Relaxed point defects in Ba13As14Au14 (P-3)

Each is one defect in a periodic cell, named by the atoms that it adds and removes. Nearby atoms may have rearranged, and its site needn't be the most stable one. Unless it was free, the lattice is the bulk crystal's, which may come from another functional.

One Ba vacancy (As28Au28Ba25), relaxed in r2SCAN:
81
Lattice="-11.9553 0 0 5.9777 -10.3536 0 -17.933 10.3536 18.594" pbc="T T T"
Ba 1.802 -8.911 0.017
Ba -2.641 -7.468 0.008
Ba -6.819 -6.003 0.024
Ba 0.843 -4.349 0.008
Ba -3.348 -2.883 0.021
Ba -7.771 -1.45 0.026
As -5.975 -3.452 2.227
As -6.833 0.995 2.237
Au 0.004 -6.9 2.284
As -9.39 -6.404 2.319
Au -4.266 -5.424 2.328
As -1.703 -4.923 2.318
Au -8.528 -3.893 2.318
Au -0.834 -2.409 2.325
As -10.249 -1.957 2.295
Au -5.173 -0.989 2.312
Au -9.406 0.468 2.321
Au -7.659 -8.41 2.379
As -5.123 -7.887 2.383
As -2.569 -0.49 2.389
Ba -2.549 -7.501 4.642
Ba -11.038 -4.356 4.638
Ba -3.498 -2.922 4.649
Ba -6.85 -5.837 4.655
Ba -11.872 -0.025 4.653
Ba -4.33 1.414 4.655
Au -1.714 -4.933 6.926
As -12.809 -2.47 6.913
As -13.668 1.975 6.9
Au -9.399 -6.404 6.972
As -4.275 -5.427 6.983
Au -6.006 -3.424 7.024
Au -10.239 -1.945 6.972
Au -14.47 -0.487 6.963
As -9.402 0.483 6.998
Au -6.855 0.929 6.977
Au -11.115 2.416 6.97
As -17.94 3.444 6.982
As -8.543 -3.946 7.055
As -5.12 -0.99 7.061
Ba -11.128 -4.331 9.275
Ba -15.309 -2.902 9.285
Ba -7.773 -1.457 9.279
Ba -16.145 1.455 9.276
Ba -8.594 2.889 9.275
Ba -12.782 4.351 9.286
As -5.975 -3.454 11.621
Au -12.793 -2.416 11.626
Au -17.082 -0.982 11.622
Au -9.441 0.482 11.626
As -18.792 0.987 11.62
Au -13.629 1.934 11.623
Au -17.93 3.452 11.581
As -15.367 3.937 11.613
Au -22.194 4.929 11.621
As -19.635 5.428 11.609
Au -14.518 6.402 11.624
As -10.242 -1.978 11.696
As -14.522 -0.494 11.685
As -11.098 2.471 11.688
Ba -19.65 -1.479 13.949
Ba -11.952 -0.001 13.944
Ba -16.213 1.475 13.941
Ba -20.5 2.947 13.941
Ba -17.081 5.927 13.942
Ba -21.342 7.403 13.948
Ba -12.804 4.427 13.95
As -21.341 0.494 16.193
As -13.666 1.975 16.206
As -18.787 7.879 16.2
As -17.068 -0.987 16.271
Au -14.465 -0.486 16.262
Au -18.781 0.981 16.267
Au -23.074 2.417 16.264
As -17.932 3.451 16.278
Au -15.369 3.947 16.271
As -22.206 4.924 16.279
Au -19.647 5.421 16.273
As -14.518 6.414 16.272
Au -23.909 6.902 16.309
Au -16.256 8.42 16.264
